Relaxed structures from a DFT study of Sb on Pt's site at the coherent twin boundary on (111) in Pt (Fm-3m)

They can include metastable forms and reference structures, such as a clean host or a free molecule. Learned potentials proposed many of the starting structures, and made any amorphous part.

A guest at one site (Pt191Sb), relaxed in r2SCAN:
192
Lattice="8.3613 -4.8274 0 0 9.6548 0 0 0 36.4897" pbc="T T T"
Pt 5.574 -3.218 2.228
Pt 1.397 -0.806 2.231
Pt 4.177 -0.806 2.231
Pt 6.959 -0.8 2.222
Pt 0.001 1.612 2.231
Pt 2.787 1.609 2.236
Pt 5.573 1.612 2.231
Pt 1.391 4.02 2.231
Pt 4.183 4.02 2.231
Pt 6.976 4.028 2.222
Pt 0 6.437 2.228
Pt 2.787 6.427 2.222
Pt 6.969 -4.02 4.502
Pt 5.571 -1.609 4.502
Pt 8.352 -1.604 4.493
Pt 1.394 0.805 4.509
Pt 4.181 0.805 4.509
Pt 6.966 0.807 4.502
Pt 2.787 3.218 4.509
Pt 5.584 3.224 4.493
Pt 1.392 5.629 4.502
Pt 4.182 5.629 4.502
Pt 0.003 8.046 4.502
Pt 2.787 8.035 4.493
Pt 4.182 -2.413 6.774
Pt 6.968 -2.416 6.774
Pt 2.787 -0.007 6.781
Pt 5.583 -0.005 6.776
Pt 1.388 2.417 6.781
Pt 4.186 2.417 6.781
Pt 6.968 2.412 6.774
Pt 0.002 4.828 6.774
Pt 2.787 4.838 6.776
Pt 5.572 4.828 6.774
Pt 8.352 4.822 6.776
Pt 1.392 7.242 6.774
Pt 5.574 -3.218 9.085
Pt 8.348 -3.224 9.085
Pt 4.193 -0.813 9.085
Pt 6.976 -0.81 9.085
Sb 2.787 1.609 9.085
Pt 5.588 1.603 9.085
Pt 1.392 4.037 9.085
Pt 4.182 4.037 9.085
Pt 6.959 4.018 9.085
Pt 0 6.437 9.085
Pt 2.787 6.447 9.085
Pt 1.382 8.842 9.085
Pt 4.182 -2.413 11.396
Pt 6.968 -2.416 11.396
Pt 2.787 -0.007 11.39
Pt 5.583 -0.005 11.395
Pt 1.388 2.417 11.39
Pt 4.186 2.417 11.39
Pt 6.968 2.412 11.396
Pt 0.002 4.828 11.396
Pt 2.787 4.838 11.395
Pt 5.572 4.828 11.396
Pt 8.352 4.822 11.395
Pt 1.392 7.242 11.396
Pt 6.969 -4.02 13.669
Pt 5.571 -1.609 13.669
Pt 8.352 -1.604 13.678
Pt 1.394 0.805 13.662
Pt 4.181 0.805 13.662
Pt 6.966 0.807 13.669
Pt 2.787 3.218 13.662
Pt 5.584 3.224 13.678
Pt 1.392 5.629 13.669
Pt 4.182 5.629 13.669
Pt 0.003 8.046 13.669
Pt 2.787 8.035 13.678
Pt 5.574 -3.218 15.943
Pt 1.397 -0.806 15.94
Pt 4.177 -0.806 15.94
Pt 6.959 -0.8 15.948
Pt 0.001 1.612 15.94
Pt 2.787 1.609 15.935
Pt 5.573 1.612 15.94
Pt 1.391 4.02 15.94
Pt 4.183 4.02 15.94
Pt 6.976 4.028 15.948
Pt 0 6.437 15.943
Pt 2.787 6.427 15.948
Pt 4.181 -2.414 18.217
Pt 6.968 -2.414 18.217
Pt 0.001 0.001 18.215
Pt 2.787 0 18.213
Pt 5.573 0.001 18.215
Pt 1.394 2.414 18.213
Pt 4.181 2.414 18.213
Pt 6.968 2.413 18.217
Pt 0 4.827 18.217
Pt 2.787 4.826 18.215
Pt 5.574 4.827 18.217
Pt 1.393 7.241 18.217
Pt 6.967 -4.023 20.49
Pt 2.787 -1.609 20.489
Pt 5.575 -1.609 20.49
Pt 1.393 0.804 20.486
Pt 4.181 0.804 20.486
Pt 6.968 0.804 20.49
Pt 0 3.218 20.489
Pt 2.787 3.219 20.486
Pt 5.574 3.218 20.489
Pt 1.394 5.632 20.49
Pt 4.181 5.632 20.49
Pt 0 8.045 20.49
Pt 5.574 -3.218 22.763
Pt 1.393 -0.804 22.761
Pt 4.181 -0.804 22.761
Pt 6.968 -0.805 22.762
Pt 0.001 1.609 22.761
Pt 2.787 1.609 22.759
Pt 5.574 1.609 22.761
Pt 1.394 4.023 22.761
Pt 4.18 4.023 22.761
Pt 6.967 4.023 22.762
Pt 0 6.437 22.763
Pt 2.787 6.437 22.762
Pt 4.181 -2.413 25.031
Pt 6.968 -2.414 25.031
Pt 0 0 25.031
Pt 2.787 0 25.03
Pt 5.574 0 25.031
Pt 1.394 2.414 25.03
Pt 4.181 2.414 25.03
Pt 6.967 2.413 25.031
Pt 0.001 4.827 25.031
Pt 2.787 4.828 25.031
Pt 5.574 4.827 25.031
Pt 1.393 7.242 25.031
Pt 6.968 -4.023 27.33
Pt 2.787 -1.609 27.33
Pt 5.574 -1.609 27.33
Pt 1.393 0.804 27.33
Pt 4.181 0.804 27.33
Pt 6.968 0.805 27.33
Pt 0 3.218 27.33
Pt 2.787 3.218 27.33
Pt 5.574 3.218 27.33
Pt 1.393 5.632 27.33
Pt 4.181 5.632 27.33
Pt 0 8.046 27.33
Pt 4.181 -2.413 29.629
Pt 6.968 -2.414 29.629
Pt 0 0 29.63
Pt 2.787 0 29.63
Pt 5.574 0 29.63
Pt 1.394 2.414 29.63
Pt 4.181 2.414 29.63
Pt 6.967 2.413 29.629
Pt 0.001 4.827 29.629
Pt 2.787 4.828 29.63
Pt 5.574 4.827 29.629
Pt 1.393 7.242 29.629
Pt 5.574 -3.218 31.897
Pt 1.393 -0.804 31.9
Pt 4.181 -0.804 31.9
Pt 6.968 -0.805 31.898
Pt 0.001 1.609 31.9
Pt 2.787 1.609 31.901
Pt 5.574 1.609 31.9
Pt 1.394 4.023 31.9
Pt 4.18 4.023 31.9
Pt 6.967 4.023 31.898
Pt 0 6.437 31.897
Pt 2.787 6.437 31.898
Pt 6.967 -4.023 34.17
Pt 2.787 -1.609 34.171
Pt 5.575 -1.609 34.17
Pt 1.393 0.804 34.174
Pt 4.181 0.804 34.174
Pt 6.968 0.804 34.17
Pt 0 3.218 34.171
Pt 2.787 3.219 34.174
Pt 5.574 3.218 34.171
Pt 1.394 5.632 34.17
Pt 4.181 5.632 34.17
Pt 0 8.045 34.17
Pt 4.181 -2.414 36.444
Pt 6.968 -2.414 36.444
Pt 0.001 0.001 36.445
Pt 2.787 0 36.447
Pt 5.573 0.001 36.445
Pt 1.394 2.414 36.447
Pt 4.181 2.414 36.447
Pt 6.968 2.413 36.444
Pt 0 4.827 36.444
Pt 2.787 4.826 36.445
Pt 5.574 4.827 36.444
Pt 1.393 7.241 36.444

A guest at one site (Pt191Sb), relaxed in r2SCAN:
192
Lattice="8.3613 -4.8274 0 0 9.6548 0 0 0 36.4897" pbc="T T T"
Pt 5.564 -3.212 2.22
Pt 1.395 -0.805 2.235
Pt 4.18 -0.802 2.227
Pt 6.966 -0.806 2.227
Pt 0 1.61 2.235
Pt 2.797 1.615 2.22
Pt 5.576 1.608 2.227
Pt 1.395 4.021 2.227
Pt 4.181 4.025 2.227
Pt 6.967 4.022 2.235
Pt 0 6.425 2.22
Pt 2.785 6.436 2.227
Pt 6.966 -4.022 4.505
Pt 2.797 -1.615 4.502
Pt 5.579 -1.61 4.503
Pt 1.395 0.805 4.505
Pt 4.178 0.8 4.503
Pt 6.966 0.809 4.503
Pt 0 3.229 4.502
Pt 2.782 3.218 4.503
Pt 5.565 3.213 4.502
Pt 1.396 5.637 4.503
Pt 4.184 5.628 4.503
Pt 0 8.044 4.505
Pt 4.183 -2.415 6.779
Pt 6.965 -2.406 6.784
Sb 0 0 6.827
Pt 2.795 -0.001 6.784
Pt 5.574 0 6.777
Pt 1.396 2.421 6.784
Pt 4.178 2.412 6.779
Pt 6.963 2.407 6.784
Pt 0 4.83 6.779
Pt 2.787 4.827 6.777
Pt 5.566 4.826 6.784
Pt 1.399 7.235 6.784
Pt 5.576 -3.219 9.094
Pt 1.417 -0.818 9.107
Pt 4.191 -0.809 9.089
Pt 6.966 -0.794 9.089
Pt 0 1.636 9.107
Pt 2.786 1.608 9.094
Pt 5.566 1.603 9.089
Pt 1.395 4.033 9.089
Pt 4.171 4.019 9.089
Pt 6.944 4.009 9.107
Pt 0 6.438 9.094
Pt 2.796 6.43 9.089
Pt 4.172 -2.409 11.395
Pt 6.961 -2.416 11.402
Pt 0 0 11.402
Pt 2.789 0.007 11.402
Pt 5.574 0 11.394
Pt 1.4 2.412 11.402
Pt 4.189 2.419 11.395
Pt 6.973 2.409 11.402
Pt 0 4.818 11.395
Pt 2.787 4.827 11.394
Pt 5.572 4.834 11.402
Pt 1.388 7.236 11.402
Pt 6.966 -4.022 13.67
Pt 2.784 -1.607 13.667
Pt 5.569 -1.608 13.668
Pt 1.395 0.805 13.67
Pt 4.184 0.808 13.668
Pt 6.969 0.8 13.668
Pt 0 3.215 13.667
Pt 2.792 3.219 13.668
Pt 5.577 3.22 13.667
Pt 1.392 5.627 13.668
Pt 4.177 5.636 13.668
Pt 0 8.044 13.67
Pt 5.573 -3.217 15.941
Pt 1.393 -0.805 15.939
Pt 4.18 -0.804 15.939
Pt 6.967 -0.806 15.939
Pt 0 1.609 15.939
Pt 2.789 1.61 15.941
Pt 5.575 1.609 15.939
Pt 1.394 4.022 15.939
Pt 4.182 4.024 15.939
Pt 6.968 4.023 15.939
Pt 0 6.435 15.941
Pt 2.786 6.437 15.939
Pt 4.181 -2.414 18.214
Pt 6.968 -2.414 18.213
Pt 0 0 18.212
Pt 2.787 0 18.213
Pt 5.574 0 18.213
Pt 1.393 2.414 18.213
Pt 4.181 2.414 18.214
Pt 6.968 2.414 18.213
Pt 0 4.827 18.214
Pt 2.787 4.827 18.213
Pt 5.574 4.827 18.213
Pt 1.394 7.241 18.213
Pt 6.968 -4.023 20.487
Pt 2.787 -1.609 20.487
Pt 5.574 -1.609 20.487
Pt 1.393 0.804 20.487
Pt 4.18 0.804 20.487
Pt 6.968 0.805 20.487
Pt 0 3.218 20.487
Pt 2.787 3.218 20.487
Pt 5.574 3.218 20.487
Pt 1.394 5.632 20.487
Pt 4.181 5.632 20.487
Pt 0 8.046 20.487
Pt 5.574 -3.218 22.759
Pt 1.394 -0.805 22.76
Pt 4.181 -0.805 22.759
Pt 6.968 -0.805 22.759
Pt 0 1.609 22.76
Pt 2.787 1.609 22.759
Pt 5.574 1.609 22.759
Pt 1.393 4.023 22.759
Pt 4.181 4.023 22.759
Pt 6.968 4.023 22.76
Pt 0 6.437 22.759
Pt 2.787 6.437 22.759
Pt 4.181 -2.414 25.029
Pt 6.968 -2.414 25.029
Pt 0 0 25.03
Pt 2.787 0 25.029
Pt 5.574 0 25.028
Pt 1.394 2.413 25.029
Pt 4.181 2.414 25.029
Pt 6.968 2.414 25.029
Pt 0 4.827 25.029
Pt 2.787 4.827 25.028
Pt 5.574 4.827 25.029
Pt 1.393 7.241 25.029
Pt 6.967 -4.023 27.33
Pt 2.787 -1.609 27.329
Pt 5.574 -1.609 27.328
Pt 1.394 0.805 27.33
Pt 4.181 0.805 27.328
Pt 6.968 0.804 27.328
Pt 0 3.218 27.329
Pt 2.787 3.219 27.328
Pt 5.574 3.218 27.329
Pt 1.394 5.632 27.328
Pt 4.18 5.632 27.328
Pt 0 8.045 27.33
Pt 4.182 -2.414 29.627
Pt 6.968 -2.414 29.628
Pt 0 0 29.631
Pt 2.787 0 29.628
Pt 5.574 0 29.626
Pt 1.393 2.414 29.628
Pt 4.18 2.413 29.627
Pt 6.968 2.414 29.628
Pt 0 4.829 29.627
Pt 2.787 4.827 29.626
Pt 5.575 4.827 29.628
Pt 1.394 7.242 29.628
Pt 5.574 -3.218 31.897
Pt 1.394 -0.805 31.9
Pt 4.181 -0.805 31.895
Pt 6.968 -0.804 31.895
Pt 0 1.61 31.9
Pt 2.787 1.609 31.897
Pt 5.574 1.609 31.895
Pt 1.394 4.023 31.895
Pt 4.18 4.023 31.895
Pt 6.967 4.023 31.9
Pt 0 6.436 31.897
Pt 2.787 6.436 31.895
Pt 6.968 -4.023 34.171
Pt 2.786 -1.609 34.169
Pt 5.575 -1.609 34.167
Pt 1.393 0.804 34.171
Pt 4.18 0.804 34.167
Pt 6.967 0.805 34.167
Pt 0 3.217 34.169
Pt 2.786 3.218 34.167
Pt 5.575 3.219 34.169
Pt 1.394 5.633 34.167
Pt 4.181 5.631 34.167
Pt 0 8.046 34.171
Pt 4.173 -2.409 36.436
Pt 6.965 -2.416 36.444
Pt 2.786 0.003 36.444
Pt 5.574 0 36.441
Pt 1.396 2.411 36.444
Pt 4.189 2.418 36.436
Pt 6.971 2.413 36.444
Pt 0 4.818 36.436
Pt 2.787 4.827 36.441
Pt 5.575 4.831 36.444
Pt 1.39 7.24 36.444
Pt 0 0 36.451

A guest at one site (Pt191Sb), relaxed in r2SCAN:
192
Lattice="8.3613 -4.8274 0 0 9.6548 0 0 0 36.4897" pbc="T T T"
Pt 8.357 -3.216 2.226
Pt 4.192 -0.811 2.227
Pt 6.972 -0.804 2.23
Pt 2.791 1.612 2.226
Pt 5.573 1.605 2.23
Pt 8.359 1.613 2.23
Pt 1.394 4.035 2.227
Pt 4.176 4.023 2.23
Pt 6.957 4.017 2.227
Pt 2.79 6.44 2.23
Pt 5.576 6.433 2.23
Pt 1.394 8.845 2.226
Pt 5.574 -1.609 4.513
Pt 8.357 -1.603 4.512
Sb 1.394 0.805 4.52
Pt 4.188 0.805 4.512
Pt 6.968 0.805 4.513
Pt 2.791 3.225 4.512
Pt 5.575 3.219 4.513
Pt 8.358 3.212 4.512
Pt 1.394 5.631 4.513
Pt 4.181 5.632 4.513
Pt 6.96 5.632 4.512
Pt 2.791 8.039 4.512
Pt 6.957 -2.407 6.796
Pt 2.793 -0.003 6.798
Pt 5.573 0.004 6.793
Pt 8.358 -0.003 6.793
Pt 1.394 2.421 6.798
Pt 4.192 2.42 6.796
Pt 6.972 2.413 6.793
Pt 2.79 4.824 6.793
Pt 5.575 4.831 6.793
Pt 8.355 4.824 6.798
Pt 1.394 7.228 6.796
Pt 4.177 7.24 6.793
Pt 1.394 -0.803 9.091
Pt 4.203 -0.817 9.108
Pt 6.979 -0.805 9.1
Pt 0.002 1.608 9.091
Pt 2.785 1.608 9.091
Pt 5.568 1.6 9.1
Pt 8.356 1.619 9.1
Pt 1.394 4.049 9.108
Pt 4.17 4.022 9.1
Pt 6.945 4.01 9.108
Pt 2.792 6.446 9.1
Pt 5.58 6.427 9.1
Pt 4.182 -2.416 11.405
Pt 6.97 -2.415 11.397
Pt 2.788 -0.001 11.39
Pt 5.577 -0.001 11.405
Pt 1.394 2.415 11.39
Pt 4.178 2.412 11.397
Pt 6.966 2.412 11.405
Pt -0.001 4.83 11.405
Pt 2.788 4.83 11.405
Pt 5.572 4.827 11.405
Pt 8.36 4.827 11.39
Pt 1.394 7.244 11.397
Pt 6.969 -4.023 13.666
Pt 2.787 -1.608 13.666
Pt 5.576 -1.61 13.671
Pt 1.394 0.805 13.66
Pt 4.179 0.804 13.666
Pt 6.968 0.805 13.671
Pt 0.001 3.217 13.666
Pt 2.786 3.217 13.666
Pt 5.573 3.217 13.671
Pt 1.394 5.634 13.671
Pt 4.181 5.632 13.671
Pt 0 8.047 13.666
Pt 5.574 -3.218 15.94
Pt 1.394 -0.804 15.937
Pt 4.18 -0.804 15.939
Pt 6.968 -0.805 15.94
Pt 0 1.609 15.937
Pt 2.787 1.609 15.937
Pt 5.574 1.609 15.94
Pt 1.394 4.022 15.939
Pt 4.181 4.023 15.94
Pt 6.969 4.023 15.939
Pt 0 6.437 15.94
Pt 2.787 6.437 15.94
Pt 4.181 -2.414 18.213
Pt 6.968 -2.414 18.212
Pt 0 0 18.211
Pt 2.787 0 18.211
Pt 5.574 0 18.213
Pt 1.394 2.413 18.211
Pt 4.18 2.413 18.212
Pt 6.968 2.414 18.213
Pt 0 4.827 18.213
Pt 2.787 4.827 18.213
Pt 5.574 4.827 18.213
Pt 1.394 7.242 18.212
Pt 6.968 -4.023 20.486
Pt 2.787 -1.609 20.486
Pt 5.575 -1.609 20.486
Pt 1.394 0.805 20.485
Pt 4.181 0.804 20.486
Pt 6.968 0.805 20.486
Pt 0 3.218 20.486
Pt 2.787 3.218 20.486
Pt 5.574 3.218 20.486
Pt 1.394 5.632 20.486
Pt 4.181 5.632 20.486
Pt 0 8.046 20.486
Pt 5.575 -3.218 22.758
Pt 1.394 -0.804 22.758
Pt 4.181 -0.805 22.758
Pt 6.968 -0.805 22.758
Pt 0 1.609 22.758
Pt 2.787 1.609 22.758
Pt 5.574 1.609 22.758
Pt 1.394 4.023 22.758
Pt 4.18 4.023 22.758
Pt 6.968 4.023 22.758
Pt 0 6.437 22.758
Pt 2.787 6.437 22.758
Pt 4.181 -2.414 25.026
Pt 6.968 -2.414 25.026
Pt 0 0 25.027
Pt 2.787 0 25.027
Pt 5.574 0 25.026
Pt 1.394 2.414 25.027
Pt 4.18 2.413 25.026
Pt 6.968 2.414 25.026
Pt 0 4.827 25.026
Pt 2.787 4.827 25.026
Pt 5.574 4.827 25.026
Pt 1.394 7.242 25.026
Pt 6.968 -4.023 27.326
Pt 2.787 -1.609 27.326
Pt 5.575 -1.609 27.324
Pt 1.394 0.805 27.327
Pt 4.18 0.804 27.326
Pt 6.968 0.805 27.323
Pt 0 3.218 27.326
Pt 2.787 3.218 27.326
Pt 5.574 3.218 27.324
Pt 1.394 5.633 27.324
Pt 4.181 5.632 27.323
Pt 0 8.046 27.326
Pt 4.181 -2.414 29.623
Pt 6.968 -2.414 29.624
Pt 0 0 29.627
Pt 2.787 0 29.627
Pt 5.574 0 29.623
Pt 1.394 2.414 29.627
Pt 4.181 2.414 29.624
Pt 6.968 2.414 29.623
Pt 0 4.828 29.623
Pt 2.787 4.828 29.623
Pt 5.574 4.827 29.623
Pt 1.394 7.241 29.624
Pt 5.574 -3.219 31.891
Pt 1.394 -0.804 31.894
Pt 4.179 -0.804 31.893
Pt 6.968 -0.804 31.891
Pt 0 1.609 31.894
Pt 2.787 1.609 31.894
Pt 5.574 1.609 31.891
Pt 1.394 4.021 31.893
Pt 4.18 4.023 31.891
Pt 6.969 4.024 31.893
Pt 0 6.437 31.891
Pt 2.787 6.437 31.891
Pt 6.969 -4.019 34.166
Pt 5.566 -1.604 34.157
Pt 8.359 -1.612 34.166
Pt 1.394 0.805 34.172
Pt 4.18 0.808 34.166
Pt 6.968 0.805 34.164
Pt 2.79 3.216 34.166
Pt 5.582 3.223 34.157
Pt 1.394 5.623 34.157
Pt 4.181 5.632 34.164
Pt 0.003 8.045 34.166
Pt 2.784 8.045 34.166
Pt 6.956 -2.407 36.431
Pt 2.789 -0.001 36.445
Pt 5.574 0.002 36.439
Pt 8.359 -0.001 36.439
Pt 1.394 2.415 36.445
Pt 4.192 2.42 36.431
Pt 6.97 2.413 36.439
Pt 2.789 4.826 36.439
Pt 5.575 4.83 36.439
Pt 8.36 4.827 36.445
Pt 1.394 7.228 36.431
Pt 4.178 7.24 36.439

A guest at one site (Pt191Sb), relaxed in r2SCAN:
192
Lattice="8.3613 -4.8274 0 0 9.6548 0 0 0 36.4897" pbc="T T T"
Pt 5.574 -3.218 2.239
Pt 8.354 -3.218 2.239
Pt 4.184 -0.811 2.239
Pt 6.967 -0.804 2.239
Sb 2.787 1.609 2.236
Pt 5.582 1.61 2.239
Pt 1.389 4.029 2.239
Pt 4.185 4.029 2.239
Pt 6.968 4.023 2.239
Pt 0 6.437 2.239
Pt 2.787 6.436 2.239
Pt 1.39 8.843 2.239
Pt 6.97 -4.018 4.522
Pt 5.569 -1.609 4.522
Pt 8.35 -1.602 4.525
Pt 1.39 0.802 4.525
Pt 4.185 0.802 4.525
Pt 6.966 0.809 4.522
Pt 2.787 3.223 4.525
Pt 5.586 3.225 4.525
Pt 1.391 5.628 4.522
Pt 4.183 5.628 4.522
Pt 0.005 8.045 4.522
Pt 2.787 8.032 4.525
Pt 4.182 -2.413 6.798
Pt 6.967 -2.415 6.798
Pt 2.787 -0.003 6.792
Pt 5.584 -0.006 6.805
Pt 1.391 2.415 6.792
Pt 4.183 2.415 6.792
Pt 6.968 2.412 6.798
Pt 0.001 4.828 6.798
Pt 2.787 4.839 6.805
Pt 5.573 4.828 6.798
Pt 8.352 4.822 6.805
Pt 1.392 7.242 6.798
Pt 5.574 -3.218 9.097
Pt 1.388 -0.801 9.096
Pt 4.186 -0.801 9.096
Pt 6.98 -0.812 9.105
Pt 0.001 1.603 9.096
Pt 2.787 1.609 9.089
Pt 5.574 1.603 9.096
Pt 1.399 4.025 9.096
Pt 4.175 4.025 9.096
Pt 6.955 4.015 9.105
Pt 0 6.437 9.097
Pt 2.787 6.451 9.105
Pt 4.182 -2.412 11.398
Pt 6.969 -2.416 11.398
Pt 2.787 0.001 11.393
Pt 5.575 -0.001 11.397
Pt 1.394 2.413 11.393
Pt 4.18 2.413 11.393
Pt 6.967 2.412 11.398
Pt 0.002 4.827 11.398
Pt 2.787 4.829 11.397
Pt 5.572 4.827 11.398
Pt 8.36 4.827 11.397
Pt 1.392 7.243 11.398
Pt 6.968 -4.022 13.665
Pt 2.787 -1.609 13.665
Pt 5.574 -1.609 13.665
Pt 1.394 0.805 13.663
Pt 4.18 0.805 13.663
Pt 6.967 0.805 13.665
Pt 0 3.218 13.665
Pt 2.787 3.218 13.663
Pt 5.574 3.218 13.665
Pt 1.393 5.631 13.665
Pt 4.181 5.631 13.665
Pt 0.001 8.046 13.665
Pt 5.574 -3.218 15.936
Pt 1.394 -0.804 15.936
Pt 4.18 -0.804 15.936
Pt 6.968 -0.804 15.936
Pt 0 1.609 15.936
Pt 2.787 1.609 15.936
Pt 5.574 1.609 15.936
Pt 1.394 4.023 15.936
Pt 4.181 4.023 15.936
Pt 6.968 4.023 15.936
Pt 0 6.437 15.936
Pt 2.787 6.436 15.936
Pt 4.181 -2.414 18.21
Pt 6.968 -2.414 18.21
Pt 0 0 18.21
Pt 2.787 0 18.21
Pt 5.574 0 18.21
Pt 1.394 2.414 18.21
Pt 4.181 2.414 18.21
Pt 6.968 2.414 18.21
Pt 0 4.827 18.21
Pt 2.787 4.827 18.21
Pt 5.574 4.827 18.21
Pt 1.393 7.241 18.21
Pt 6.968 -4.023 20.484
Pt 2.787 -1.609 20.484
Pt 5.574 -1.609 20.484
Pt 1.394 0.805 20.484
Pt 4.181 0.805 20.484
Pt 6.968 0.804 20.484
Pt 0 3.218 20.484
Pt 2.787 3.218 20.484
Pt 5.574 3.218 20.484
Pt 1.394 5.632 20.484
Pt 4.18 5.632 20.484
Pt 0 8.046 20.484
Pt 5.574 -3.218 22.755
Pt 1.394 -0.804 22.756
Pt 4.181 -0.804 22.756
Pt 6.968 -0.805 22.755
Pt 0 1.609 22.756
Pt 2.787 1.609 22.757
Pt 5.574 1.609 22.756
Pt 1.394 4.023 22.756
Pt 4.181 4.023 22.756
Pt 6.968 4.023 22.755
Pt 0 6.437 22.755
Pt 2.787 6.436 22.755
Pt 4.18 -2.414 25.023
Pt 6.968 -2.413 25.023
Pt 0.001 0.001 25.025
Pt 2.787 0 25.026
Pt 5.573 0.001 25.025
Pt 1.394 2.414 25.026
Pt 4.18 2.414 25.026
Pt 6.968 2.414 25.023
Pt 0 4.827 25.023
Pt 2.787 4.826 25.025
Pt 5.575 4.827 25.023
Pt 1.394 7.241 25.023
Pt 6.967 -4.023 27.321
Pt 2.787 -1.61 27.323
Pt 5.574 -1.61 27.321
Pt 1.393 0.804 27.327
Pt 4.181 0.804 27.327
Pt 6.968 0.805 27.321
Pt 0 3.219 27.323
Pt 2.787 3.219 27.327
Pt 5.575 3.219 27.323
Pt 1.393 5.632 27.321
Pt 4.181 5.632 27.321
Pt 0 8.045 27.321
Pt 4.181 -2.413 29.62
Pt 6.968 -2.414 29.62
Pt 0.001 0.001 29.622
Pt 2.787 0 29.624
Pt 5.573 0.001 29.622
Pt 1.393 2.414 29.624
Pt 4.181 2.414 29.624
Pt 6.968 2.413 29.62
Pt 0 4.828 29.62
Pt 2.787 4.826 29.622
Pt 5.574 4.828 29.62
Pt 1.393 7.241 29.62
Pt 5.574 -3.218 31.89
Pt 1.397 -0.806 31.892
Pt 4.177 -0.806 31.892
Pt 6.959 -0.799 31.883
Pt 0.001 1.613 31.892
Pt 2.787 1.609 31.897
Pt 5.573 1.613 31.892
Pt 1.391 4.02 31.892
Pt 4.183 4.02 31.892
Pt 6.977 4.028 31.883
Pt 0 6.437 31.89
Pt 2.787 6.426 31.883
Pt 6.968 -4.02 34.163
Pt 5.572 -1.61 34.163
Pt 8.35 -1.603 34.156
Pt 1.392 0.804 34.168
Pt 4.182 0.804 34.168
Pt 6.967 0.807 34.163
Pt 2.787 3.22 34.168
Pt 5.586 3.225 34.156
Pt 1.392 5.63 34.163
Pt 4.183 5.63 34.163
Pt 0.002 8.045 34.163
Pt 2.787 8.033 34.156
Pt 4.183 -2.411 36.444
Pt 6.969 -2.418 36.444
Pt 2.787 -0.006 36.439
Pt 5.585 -0.006 36.441
Pt 1.388 2.417 36.439
Pt 4.186 2.417 36.439
Pt 6.966 2.41 36.444
Pt 0.004 4.828 36.444
Pt 2.787 4.84 36.441
Pt 5.57 4.828 36.444
Pt 8.35 4.821 36.441
Pt 1.391 7.244 36.444
